Relaxed structures from a DFT study of interstitial H near the interface of SiO2 on Si0.5Ge0.5(001) strained to Si

They can include metastable forms and reference structures, such as a clean host or a free molecule. Learned potentials proposed many of the starting structures, and made any amorphous part.

A periodic cell (Ge44H7O69Si89, charge -1), relaxed in r2SCAN:
209
Lattice="10.8886 0 0 0 10.8886 0 0.5626 0.159 30.5215" pbc="T T T"
O 2.864 8.148 0.121
O 8.382 2.655 0.248
Si 4.402 4.134 0.648
Si 1.692 7.077 0.595
Si 3.933 9.308 0.629
Si 1.323 1.238 0.72
Si 7.286 1.534 0.776
Si 9.445 3.773 0.845
Si 7.5 7.345 0.764
Si 9.139 9.094 0.753
Si 2.798 5.385 1.871
Ge 5.62 8.225 1.946
Si 8.31 5.486 1.991
Ge 0.14 8.225 1.968
Si 2.813 10.868 2.003
Ge 5.724 2.79 2.062
Si 8.282 10.81 2.123
Ge 0.106 2.628 2.182
Ge 4.204 6.758 3.312
Ge 4.214 1.378 3.368
Si 1.535 4.077 3.402
Ge 9.706 6.783 3.431
Si 1.493 9.546 3.433
Si 7.027 4.155 3.478
Si 6.88 9.546 3.489
Ge 9.619 1.259 3.568
Si 2.878 8.173 4.748
Si 2.886 2.76 4.796
Ge 5.564 5.427 4.836
Si 8.305 8.189 4.798
Si 8.323 2.764 4.864
Ge 0.17 5.388 4.855
Ge 0.152 10.802 4.934
Ge 5.534 10.887 4.877
Ge 1.554 1.375 6.237
Ge 6.969 1.385 6.25
Si 4.198 4.075 6.236
Ge 1.572 6.809 6.213
Ge 6.982 6.817 6.232
Si 4.16 9.498 6.228
Si 9.669 4.056 6.268
Si 9.615 9.477 6.272
Si 2.868 5.409 7.626
Si 8.306 5.399 7.62
Ge 0.16 8.172 7.638
Ge 5.581 8.206 7.641
Si 2.849 10.844 7.632
Si 8.291 10.854 7.634
Ge 0.162 2.737 7.676
Ge 5.596 2.775 7.653
Ge 4.193 1.355 9.019
Ge 9.657 6.764 9.031
Ge 9.625 1.336 9.074
Si 1.562 4.078 9.054
Si 6.999 4.089 9.063
Ge 4.193 6.794 9.06
Si 1.522 9.525 9.054
Si 6.963 9.544 9.054
Si 2.902 2.75 10.447
Si 8.318 8.174 10.395
Ge 5.574 10.886 10.444
Si 8.309 2.755 10.481
Ge 5.61 5.411 10.466
Ge 11.054 5.384 10.451
Si 2.865 8.21 10.455
Ge 11.035 10.834 10.48
Ge 1.584 1.349 11.842
Ge 7.022 6.807 11.846
Si 9.616 9.471 11.829
Si 4.176 9.578 11.839
Ge 6.928 1.397 11.89
Si 4.237 4.064 11.87
Si 9.674 4.068 11.868
Ge 1.556 6.779 11.851
Ge 11.104 2.747 13.242
Si 2.931 5.412 13.244
Ge 10.975 8.113 13.229
Ge 5.615 8.264 13.178
Si 8.249 10.804 13.18
Si 8.349 5.411 13.25
Si 2.883 10.887 13.303
Ge 5.57 2.795 13.39
Ge 9.646 1.254 14.496
Ge 4.288 6.857 14.611
Si 1.482 9.46 14.554
Si 1.621 4.093 14.654
Si 7.061 4.146 14.735
Si 6.938 9.547 14.677
Ge 9.623 6.769 14.769
Ge 4.162 1.402 14.852
Si 2.841 8.188 15.945
Si 10.966 10.726 15.866
Si 8.409 2.66 15.959
Ge 11.138 5.376 16.086
Ge 5.883 5.743 16.081
Si 8.286 8.256 16.086
Si 3.021 3.031 16.235
Ge 5.655 10.907 16.169
O 1.11 0.884 16.605
Si 10.101 3.601 17.258
Si 4.341 4.578 17.294
Si 1.803 6.63 17.325
Si 4.012 9.619 17.34
Si 7.359 1.163 17.416
Si 9.465 9.764 17.369
Si 0.829 2.005 17.735
O 2.313 2.683 17.738
Ge 6.987 7.17 17.78
O 8.452 10.939 17.962
O 3.176 5.72 18.104
H 3.108 10.531 18.097
H 9.675 3.989 18.616
O 6.834 2.012 18.723
O 5.067 4.027 18.653
O 1.165 7.205 18.722
O 10.037 8.962 18.703
H 3.522 6.149 18.92
Si 5.357 8.534 18.853
O 0.381 1.205 19.076
Si 6.365 3.402 19.392
Si 10.677 7.668 19.439
O 7.592 4.466 19.476
O 9.646 6.405 19.473
Si 8.06 6.026 19.662
O 5.967 9.782 19.753
O 4.667 7.494 19.984
Si 10.943 1.206 20.647
O 5.858 3.088 20.882
O 11.094 8.114 20.941
O 9.347 1.125 20.991
O 0.663 2.57 21.237
Si 5.662 10.361 21.235
O 4.683 0.754 21.298
O 7.809 6.341 21.259
O 0.73 10.753 21.277
O 3.27 2.925 21.516
Si 4.55 7.629 21.613
Si 4.738 2.313 21.739
O 1.609 4.924 21.928
Si 10.968 9.406 21.904
O 7.059 10.827 21.873
O 3.033 7.221 21.991
O 4.927 9.149 22.039
Si 8.618 0.205 22.12
Si 1.804 3.303 22.099
O 9.385 9.668 22.156
O 5.528 6.617 22.392
Si 7.033 6.095 22.664
Si 2.342 6.034 22.848
O 7.014 4.534 23.12
O 5.232 2.51 23.272
O 0.818 9.122 23.306
O 8.768 0.935 23.547
O 1.58 2.791 23.61
O 3.505 5.224 23.626
O 7.653 6.955 23.891
O 1.359 6.651 23.961
Si 6.236 3.486 24.095
H 2.038 3.209 24.348
Si 0.66 8.017 24.471
O 10.003 7.695 24.707
O 7.246 2.551 24.936
Si 8.126 1.193 25
O 5.38 4.352 25.163
Si 3.956 5.103 25.166
Si 8.569 7.198 25.207
O 7.214 10.796 25.425
O 2.785 4.191 25.827
O 4.076 6.567 25.822
O 1.312 8.553 25.829
O 9.36 1.429 26.012
O 8.719 5.798 26.021
O 7.979 8.362 26.177
O 5.458 8.828 26.21
H 2.792 10.551 26.3
Si 6.903 9.552 26.431
O 0.79 2.68 26.668
Si 4.568 7.659 26.919
Si 2.132 9.406 26.937
Si 10.185 2.226 27.148
Si 2.066 3.556 27.133
O 9.378 3.6 27.477
Si 8.99 5.179 27.498
O 3.264 8.391 27.543
O 3.154 2.608 27.852
O 5.309 4.161 27.919
O 6.939 10.172 27.929
O 5.439 6.839 28.017
O 1.656 4.775 28.095
O 1.111 9.952 28.065
O 5.418 1.454 28.244
O 10.216 6.025 28.168
O 7.627 5.347 28.343
O 10.368 1.176 28.369
Si 4.606 2.822 28.532
Si 6.042 5.45 28.61
Si 6.179 0.231 29.008
Si 0.601 5.531 29.061
Si 11.034 10.759 29.088
O 9.922 9.742 29.689
O 1.413 6.727 29.779
O 5.105 10.21 29.81
H 7.755 7.283 29.853
O 7.262 0.916 29.979
O 4.464 3.122 30.113
O 10.908 4.462 30.108
H 2.455 2.297 30.238
O 5.761 5.385 30.206
O 0.967 0.338 30.386

A periodic cell (Ge44H7O69Si89, charge +1), relaxed in r2SCAN:
209
Lattice="10.8886 0 0 0 10.8886 0 0.5626 0.159 30.5215" pbc="T T T"
O 2.86 8.16 0.129
O 8.377 2.669 0.253
Si 4.399 4.145 0.634
Si 1.687 7.086 0.582
Si 3.932 9.321 0.623
Si 1.318 1.246 0.708
Si 9.138 9.104 0.75
Si 7.283 1.543 0.766
Si 9.444 3.787 0.838
Si 7.5 7.351 0.76
Si 2.799 5.398 1.865
Ge 5.62 8.234 1.94
Si 8.312 5.5 1.998
Ge 0.14 8.234 1.964
Si 2.811 10.881 2.001
Ge 5.723 2.802 2.053
Si 8.282 10.824 2.119
Ge 0.108 2.642 2.174
Ge 4.206 6.769 3.303
Ge 4.219 1.392 3.36
Si 1.536 4.089 3.396
Ge 9.716 6.795 3.43
Si 1.492 9.557 3.429
Si 7.024 4.164 3.475
Si 6.88 9.557 3.484
Ge 9.624 1.271 3.557
Si 2.881 8.182 4.741
Si 2.893 2.773 4.79
Ge 5.559 5.442 4.83
Si 8.31 8.198 4.795
Si 8.327 2.771 4.856
Ge 0.177 5.404 4.853
Ge 0.15 10.816 4.928
Ge 5.536 10.905 4.87
Ge 1.555 1.389 6.225
Ge 6.97 1.401 6.247
Si 4.201 4.093 6.238
Ge 1.576 6.825 6.215
Ge 6.979 6.83 6.222
Si 4.16 9.517 6.218
Si 9.671 4.074 6.259
Si 9.617 9.493 6.273
Si 2.878 5.434 7.644
Si 8.308 5.417 7.62
Ge 0.159 8.18 7.641
Ge 5.585 8.223 7.631
Si 2.848 10.862 7.628
Si 8.297 10.876 7.645
Ge 0.169 2.752 7.666
Ge 5.595 2.783 7.656
Ge 4.191 1.369 9.014
Ge 9.659 6.776 9.029
Si 1.52 9.539 9.049
Ge 9.644 1.359 9.067
Si 1.557 4.092 9.053
Si 6.995 4.104 9.062
Ge 4.215 6.824 9.062
Si 6.957 9.558 9.052
Si 2.9 2.758 10.444
Si 8.312 8.182 10.391
Ge 5.563 10.904 10.447
Si 8.319 2.768 10.476
Ge 5.617 5.433 10.472
Ge 11.044 5.394 10.452
Si 2.866 8.225 10.457
Ge 11.037 10.856 10.479
Ge 1.551 6.79 11.845
Si 9.607 9.492 11.815
Ge 1.574 1.374 11.854
Ge 6.929 1.41 11.875
Si 4.234 4.088 11.863
Si 9.681 4.08 11.888
Ge 7.027 6.826 11.869
Si 4.18 9.595 11.862
Ge 10.969 8.128 13.207
Ge 5.605 8.262 13.19
Si 8.242 10.819 13.177
Ge 11.087 2.742 13.271
Si 2.92 5.422 13.255
Si 8.368 5.433 13.293
Si 2.878 10.918 13.332
Ge 5.578 2.813 13.364
Ge 9.627 1.259 14.512
Si 1.458 9.468 14.545
Ge 4.282 6.868 14.609
Si 1.609 4.09 14.666
Si 7.046 4.15 14.732
Si 6.932 9.547 14.665
Ge 4.18 1.447 14.832
Ge 9.672 6.791 14.779
Si 2.803 8.182 15.942
Si 10.952 10.735 15.879
Si 8.4 2.674 15.97
Ge 11.159 5.387 16.124
Ge 5.826 5.705 16.093
Si 8.289 8.254 16.088
Ge 5.651 10.929 16.149
Si 3.022 3.032 16.263
O 1.115 0.886 16.595
Si 10.101 3.605 17.271
Si 3.975 9.657 17.289
Si 7.339 1.183 17.419
Si 4.258 4.644 17.384
Si 1.86 6.614 17.407
Si 9.455 9.767 17.393
Si 0.819 1.992 17.744
O 2.303 2.672 17.753
Ge 6.988 7.134 17.77
O 8.415 10.935 17.939
O 3.177 5.771 18.018
H 3.11 10.563 18.095
H 9.67 3.988 18.628
O 6.793 2.018 18.716
O 5.045 4.053 18.687
O 1.154 7.243 18.738
Si 5.39 8.595 18.725
O 10.008 8.966 18.723
O 11.236 1.169 19.059
Si 6.34 3.407 19.407
O 7.579 4.463 19.468
O 9.634 6.403 19.457
H 3.991 6.818 19.512
Si 10.661 7.673 19.46
Si 8.061 6.011 19.678
O 5.948 9.726 19.76
O 4.558 7.499 19.951
Si 10.926 1.173 20.642
O 5.854 3.077 20.895
O 9.331 1.089 20.982
O 11.06 8.097 20.967
O 0.659 2.538 21.212
Si 5.651 10.35 21.234
O 4.685 0.742 21.285
O 7.805 6.332 21.264
O 0.721 10.724 21.268
O 3.262 2.906 21.518
Si 4.49 7.611 21.685
Si 4.73 2.302 21.752
O 1.575 4.883 21.944
Si 10.962 9.393 21.933
O 7.055 10.768 21.864
O 2.982 7.178 21.974
O 4.877 9.129 22.002
Si 8.608 0.191 22.136
Si 1.787 3.262 22.099
O 9.385 9.663 22.204
O 5.517 6.592 22.335
Si 7.027 6.076 22.672
Si 2.293 5.991 22.868
O 6.992 4.519 23.115
O 5.228 2.487 23.281
O 0.836 9.105 23.319
O 8.726 0.959 23.538
O 1.566 2.732 23.602
O 3.495 5.226 23.625
O 7.603 6.955 23.897
O 1.326 6.63 23.972
Si 6.222 3.474 24.109
H 2.012 3.143 24.35
Si 0.631 8.001 24.484
O 9.964 7.695 24.663
Si 8.111 1.196 25.009
O 7.233 2.556 24.959
O 5.363 4.352 25.16
Si 3.939 5.101 25.172
Si 8.544 7.198 25.205
O 7.203 10.794 25.421
O 2.767 4.188 25.821
O 4.065 6.57 25.815
O 1.262 8.515 25.858
O 9.355 1.423 26.011
O 8.708 5.797 26.01
O 7.964 8.361 26.176
O 5.444 8.832 26.203
H 2.748 10.527 26.257
Si 6.889 9.553 26.429
O 0.78 2.68 26.669
Si 4.554 7.664 26.915
Si 2.105 9.394 26.932
Si 10.174 2.227 27.147
Si 2.056 3.555 27.134
O 9.367 3.601 27.475
Si 8.982 5.181 27.49
O 3.249 8.392 27.538
O 3.148 2.611 27.851
O 5.299 4.171 27.917
O 6.93 10.174 27.927
O 5.427 6.847 28.014
O 1.653 4.778 28.095
O 1.105 9.958 28.071
O 5.419 1.466 28.246
O 10.209 6.028 28.159
O 7.621 5.359 28.338
O 10.358 1.184 28.376
Si 4.6 2.83 28.527
Si 6.036 5.46 28.601
Si 6.177 0.239 29.002
Si 0.595 5.541 29.049
Si 11.026 10.767 29.086
O 9.915 9.747 29.692
O 1.407 6.738 29.774
O 5.103 10.223 29.813
H 7.763 7.281 29.85
O 7.263 0.916 29.98
O 4.455 3.13 30.113
O 10.907 4.481 30.111
H 2.45 2.3 30.225
O 5.761 5.395 30.203
O 0.954 0.338 30.397

A periodic cell (Ge44H7O69Si89, net moment 1 μB), relaxed in r2SCAN:
209
Lattice="10.8886 0 0 0 10.8886 0 0.5626 0.159 30.5215" pbc="T T T"
O 2.863 8.156 0.136
O 8.376 2.664 0.252
Si 4.396 4.143 0.631
Si 1.69 7.081 0.588
Si 3.934 9.317 0.625
Si 1.316 1.236 0.707
Si 9.137 9.1 0.745
Si 7.281 1.539 0.763
Si 9.445 3.78 0.839
Si 7.499 7.346 0.758
Si 2.798 5.391 1.868
Ge 5.619 8.226 1.941
Ge 5.719 2.796 2.048
Si 8.31 5.492 1.995
Ge 0.137 8.228 1.963
Si 2.81 10.874 2.002
Si 8.278 10.817 2.116
Ge 0.104 2.63 2.175
Ge 4.203 6.761 3.305
Ge 4.216 1.385 3.359
Si 1.531 4.08 3.395
Ge 9.711 6.788 3.428
Si 1.488 9.55 3.429
Si 7.019 4.157 3.472
Si 6.877 9.55 3.483
Ge 9.619 1.262 3.558
Si 2.874 8.172 4.742
Si 2.886 2.763 4.788
Ge 5.554 5.432 4.83
Si 8.304 8.189 4.793
Si 8.32 2.761 4.855
Ge 0.169 5.393 4.851
Ge 0.144 10.806 4.929
Ge 5.53 10.895 4.87
Ge 1.547 1.38 6.224
Ge 6.961 1.392 6.247
Si 4.192 4.082 6.236
Ge 1.567 6.814 6.214
Ge 6.972 6.822 6.222
Si 4.153 9.508 6.218
Si 9.662 4.064 6.258
Si 9.609 9.482 6.271
Si 2.868 5.42 7.641
Si 8.298 5.406 7.619
Ge 0.147 8.167 7.641
Ge 5.575 8.212 7.633
Si 2.837 10.852 7.627
Si 8.288 10.864 7.643
Ge 0.159 2.741 7.665
Ge 5.582 2.772 7.656
Ge 4.179 1.356 9.015
Ge 9.647 6.765 9.031
Si 1.508 9.527 9.046
Ge 9.633 1.347 9.065
Si 1.546 4.08 9.054
Si 6.982 4.095 9.059
Ge 4.203 6.807 9.059
Si 6.947 9.547 9.053
Si 2.886 2.744 10.446
Si 2.853 8.208 10.449
Si 8.299 8.169 10.395
Ge 5.551 10.892 10.447
Si 8.303 2.753 10.469
Ge 5.602 5.419 10.472
Ge 11.032 5.382 10.453
Ge 11.023 10.842 10.477
Ge 1.538 6.781 11.844
Si 9.595 9.48 11.819
Ge 1.56 1.356 11.855
Ge 6.913 1.403 11.875
Si 4.22 4.072 11.867
Si 9.661 4.065 11.88
Ge 7.006 6.815 11.87
Si 4.169 9.571 11.854
Ge 10.958 8.117 13.211
Ge 5.585 8.248 13.2
Si 8.217 10.805 13.175
Ge 11.064 2.726 13.262
Si 2.908 5.414 13.253
Si 8.342 5.414 13.285
Si 2.865 10.886 13.321
Ge 5.561 2.795 13.373
Ge 9.602 1.247 14.505
Si 1.586 4.075 14.647
Ge 4.266 6.853 14.622
Si 1.46 9.442 14.557
Si 7.021 4.147 14.743
Si 6.913 9.54 14.675
Ge 4.173 1.392 14.821
Ge 9.641 6.777 14.76
Si 10.935 10.719 15.86
Si 8.373 2.657 15.971
Si 2.804 8.167 15.972
Ge 11.13 5.383 16.092
Ge 5.819 5.715 16.114
Si 8.264 8.232 16.081
Si 3.017 2.991 16.205
Ge 5.619 10.889 16.184
O 1.079 0.885 16.574
Si 10.08 3.607 17.247
Si 4.238 4.591 17.335
Si 7.323 1.159 17.431
Si 1.837 6.571 17.395
Si 3.978 9.604 17.365
Si 9.445 9.743 17.367
Si 0.807 2.002 17.718
O 2.3 2.655 17.701
Ge 6.942 7.183 17.778
O 3.079 5.624 17.903
O 8.42 10.919 17.915
H 3.06 10.557 18.05
O 5.031 3.93 18.596
H 9.652 4 18.602
O 6.836 1.991 18.75
O 1.121 7.189 18.722
O 10.012 8.95 18.69
Si 5.345 8.564 18.897
O 11.232 1.206 19.048
Si 6.331 3.393 19.384
O 7.546 4.475 19.422
Si 10.648 7.658 19.447
O 9.601 6.407 19.47
Si 8.016 6.027 19.654
O 5.956 9.855 19.735
O 4.762 7.548 20.054
Si 10.933 1.235 20.633
H 3.992 5.189 20.574
O 5.84 3.12 20.884
O 11.057 8.13 20.938
O 9.341 1.173 20.989
O 0.666 2.61 21.18
O 7.745 6.334 21.239
Si 5.653 10.415 21.232
O 4.66 0.795 21.282
O 0.712 10.775 21.254
O 3.248 2.949 21.543
Si 4.719 2.345 21.747
Si 4.572 7.682 21.664
O 1.595 4.974 21.913
Si 10.943 9.433 21.89
O 7.049 10.904 21.857
O 3.046 7.293 22.029
Si 8.608 0.252 22.116
Si 1.774 3.352 22.083
O 4.944 9.213 22.064
O 9.361 9.707 22.135
O 5.538 6.699 22.5
Si 7.031 6.119 22.685
Si 2.342 6.077 22.834
O 7 4.557 23.137
O 5.226 2.527 23.276
O 0.791 9.156 23.291
O 8.765 0.963 23.552
O 1.497 2.843 23.588
O 3.488 5.244 23.619
O 7.743 6.964 23.87
O 1.352 6.686 23.951
Si 6.224 3.503 24.105
H 1.961 3.247 24.329
Si 0.683 8.06 24.47
O 10.042 7.746 24.797
O 7.232 2.566 24.949
Si 8.113 1.209 25.002
O 5.36 4.366 25.17
Si 3.937 5.118 25.156
Si 8.599 7.215 25.22
O 7.206 10.804 25.422
O 2.766 4.203 25.818
O 4.054 6.574 25.834
O 1.395 8.623 25.788
O 9.341 1.436 26.029
O 8.728 5.808 26.029
O 7.96 8.361 26.18
O 5.445 8.837 26.204
Si 6.892 9.557 26.419
H 2.844 10.611 26.384
O 0.783 2.679 26.667
Si 4.561 7.668 26.918
Si 2.165 9.441 26.949
Si 2.058 3.561 27.121
Si 10.178 2.232 27.15
O 9.383 3.609 27.497
Si 8.99 5.187 27.502
O 3.272 8.405 27.569
O 3.149 2.618 27.846
O 5.309 4.168 27.923
O 6.928 10.174 27.924
O 5.44 6.849 28.017
O 1.65 4.774 28.096
O 1.104 9.947 28.066
O 5.413 1.464 28.25
O 10.209 6.035 28.188
O 10.37 1.185 28.381
O 7.628 5.354 28.352
Si 4.599 2.832 28.523
Si 6.042 5.46 28.602
Si 6.176 0.236 28.996
Si 0.601 5.535 29.057
Si 11.031 10.761 29.08
O 9.916 9.745 29.689
O 1.417 6.73 29.78
H 7.76 7.278 29.849
O 5.105 10.222 29.817
O 7.262 0.913 29.976
O 4.448 3.131 30.11
O 10.921 4.474 30.123
H 2.447 2.293 30.225
O 5.758 5.395 30.205
O 0.961 0.324 30.395

A periodic cell (Ge44H7O69Si89, net moment 1 μB), relaxed in r2SCAN:
209
Lattice="10.8886 0 0 0 10.8886 0 0.5626 0.159 30.5215" pbc="T T T"
O 2.868 8.162 0.133
O 8.382 2.672 0.252
Si 4.398 4.154 0.634
Si 1.695 7.09 0.589
Si 3.938 9.325 0.624
Si 1.318 1.244 0.704
Si 9.139 9.107 0.743
Si 7.285 1.549 0.764
Si 9.451 3.786 0.841
Si 7.502 7.353 0.754
Si 2.802 5.401 1.869
Ge 5.624 8.233 1.938
Ge 5.723 2.805 2.047
Si 8.315 5.501 1.989
Ge 0.14 8.237 1.96
Si 2.813 10.882 1.997
Si 8.282 10.825 2.115
Ge 0.111 2.638 2.175
Ge 4.21 6.768 3.304
Ge 4.221 1.39 3.353
Si 1.538 4.087 3.394
Ge 9.716 6.794 3.422
Si 1.494 9.557 3.425
Si 7.027 4.165 3.467
Si 6.882 9.556 3.481
Ge 9.626 1.267 3.556
Si 2.881 8.18 4.737
Si 2.894 2.766 4.784
Si 8.327 2.769 4.849
Ge 0.174 5.4 4.847
Ge 5.565 5.438 4.825
Si 8.31 8.194 4.789
Ge 0.152 10.812 4.925
Ge 5.534 10.901 4.865
Ge 1.555 1.386 6.221
Ge 6.967 1.399 6.238
Si 4.207 4.082 6.226
Ge 1.573 6.821 6.206
Ge 6.98 6.827 6.219
Si 4.159 9.513 6.214
Si 9.669 4.071 6.253
Si 9.618 9.486 6.264
Si 2.881 5.422 7.62
Si 8.306 5.411 7.617
Ge 0.155 8.173 7.636
Ge 5.582 8.217 7.627
Si 2.846 10.857 7.624
Si 8.295 10.869 7.628
Ge 0.165 2.746 7.66
Ge 5.593 2.774 7.654
Ge 4.191 1.355 9.014
Si 1.568 4.085 9.034
Ge 4.209 6.802 9.043
Ge 9.656 6.77 9.027
Si 1.514 9.533 9.043
Si 6.958 9.557 9.04
Ge 9.635 1.349 9.054
Si 6.994 4.096 9.057
Si 2.896 2.748 10.437
Ge 11.06 5.386 10.429
Si 2.862 8.202 10.431
Si 8.306 8.182 10.383
Ge 5.567 10.891 10.447
Si 8.314 2.751 10.47
Ge 5.608 5.421 10.463
Ge 11.023 10.85 10.47
Ge 1.564 1.362 11.841
Ge 1.543 6.79 11.836
Ge 7.011 6.827 11.848
Si 4.187 9.544 11.834
Si 9.596 9.49 11.816
Ge 6.92 1.405 11.886
Si 4.233 4.068 11.86
Si 9.707 4.06 11.85
Si 2.916 5.418 13.233
Si 8.382 5.423 13.207
Ge 10.958 8.125 13.206
Ge 5.592 8.234 13.215
Si 8.226 10.806 13.19
Ge 11.089 2.732 13.276
Si 2.87 10.862 13.267
Ge 5.56 2.796 13.385
Ge 9.61 1.257 14.52
Si 1.463 9.457 14.539
Ge 4.251 6.835 14.634
Si 1.608 4.112 14.658
Si 7.078 4.184 14.67
Ge 9.626 6.779 14.733
Si 6.909 9.543 14.693
Ge 4.128 1.355 14.784
Si 10.947 10.726 15.869
Si 8.355 2.686 15.955
Si 2.804 8.183 15.953
Ge 11.111 5.407 16.079
Ge 5.869 5.722 16.066
Si 8.255 8.215 16.091
Si 3.018 2.968 16.192
Ge 5.601 10.913 16.183
O 1.085 0.897 16.59
Si 4.935 3.883 17.033
Si 10.07 3.623 17.231
Si 7.306 1.201 17.423
Si 1.754 6.664 17.384
Si 3.98 9.6 17.363
Si 9.424 9.755 17.365
Si 0.807 2.033 17.715
O 2.291 2.719 17.689
Ge 6.937 7.144 17.801
O 8.405 10.945 17.862
O 2.997 5.745 17.956
H 3.058 10.537 18.065
H 9.659 4.037 18.584
O 5.133 3.912 18.669
O 1.044 7.328 18.691
O 6.931 1.962 18.828
H 2.926 5.375 18.842
O 9.911 9.016 18.754
Si 5.326 8.536 18.899
O 0.361 1.237 19.054
Si 6.43 3.356 19.476
O 7.632 4.449 19.525
O 9.598 6.446 19.516
Si 10.593 7.735 19.479
Si 8.028 6.025 19.701
O 5.926 9.838 19.734
O 4.745 7.524 20.067
Si 10.954 1.266 20.637
O 9.364 1.211 21
O 5.907 3.093 20.963
O 11.044 8.18 20.967
O 0.705 2.638 21.173
Si 5.661 10.413 21.231
O 4.664 0.793 21.319
O 7.742 6.36 21.279
O 0.733 10.812 21.273
O 3.297 2.994 21.528
Si 4.576 7.684 21.676
Si 4.742 2.342 21.786
O 7.069 10.909 21.82
O 1.634 4.997 21.875
Si 10.96 9.481 21.925
O 3.044 7.308 22.032
Si 8.613 0.298 22.122
Si 1.815 3.377 22.071
O 4.973 9.206 22.078
O 9.386 9.767 22.195
O 5.513 6.669 22.503
Si 7.016 6.122 22.714
Si 2.335 6.098 22.837
O 7.002 4.56 23.169
O 5.21 2.533 23.328
O 0.821 9.187 23.317
O 8.716 1.041 23.545
O 1.539 2.873 23.576
O 3.47 5.264 23.633
O 1.319 6.692 23.934
O 7.696 6.983 23.905
Si 6.213 3.519 24.143
H 1.999 3.271 24.323
Si 0.669 8.07 24.473
O 10.015 7.776 24.758
Si 8.097 1.236 25.017
O 7.207 2.589 25.011
O 5.351 4.406 25.188
Si 3.922 5.144 25.17
Si 8.59 7.235 25.228
O 7.21 10.813 25.419
O 2.759 4.214 25.821
O 4.028 6.602 25.842
O 1.367 8.586 25.817
O 9.34 1.447 26.028
O 8.747 5.828 26.031
O 7.968 8.378 26.202
O 5.449 8.848 26.204
H 2.805 10.606 26.334
Si 6.894 9.572 26.425
O 0.78 2.687 26.669
Si 4.556 7.689 26.924
Si 2.148 9.445 26.944
Si 2.053 3.57 27.124
Si 10.174 2.244 27.153
O 9.382 3.623 27.496
Si 8.991 5.202 27.505
O 3.275 8.439 27.575
O 3.145 2.628 27.847
O 5.302 4.181 27.925
O 6.928 10.194 27.925
O 5.432 6.862 28.018
O 1.646 4.787 28.093
O 1.1 9.969 28.063
O 10.206 6.048 28.201
O 5.41 1.477 28.253
O 7.622 5.369 28.341
O 10.361 1.199 28.384
Si 4.594 2.844 28.527
Si 6.037 5.473 28.601
Si 6.175 0.251 29
Si 0.602 5.545 29.061
Si 11.025 10.774 29.082
O 9.913 9.753 29.685
O 1.422 6.739 29.781
H 7.763 7.287 29.844
O 5.107 10.231 29.816
O 7.263 0.927 29.977
O 4.443 3.144 30.113
O 10.93 4.477 30.124
H 2.446 2.294 30.216
O 5.761 5.406 30.205
O 0.953 0.334 30.398
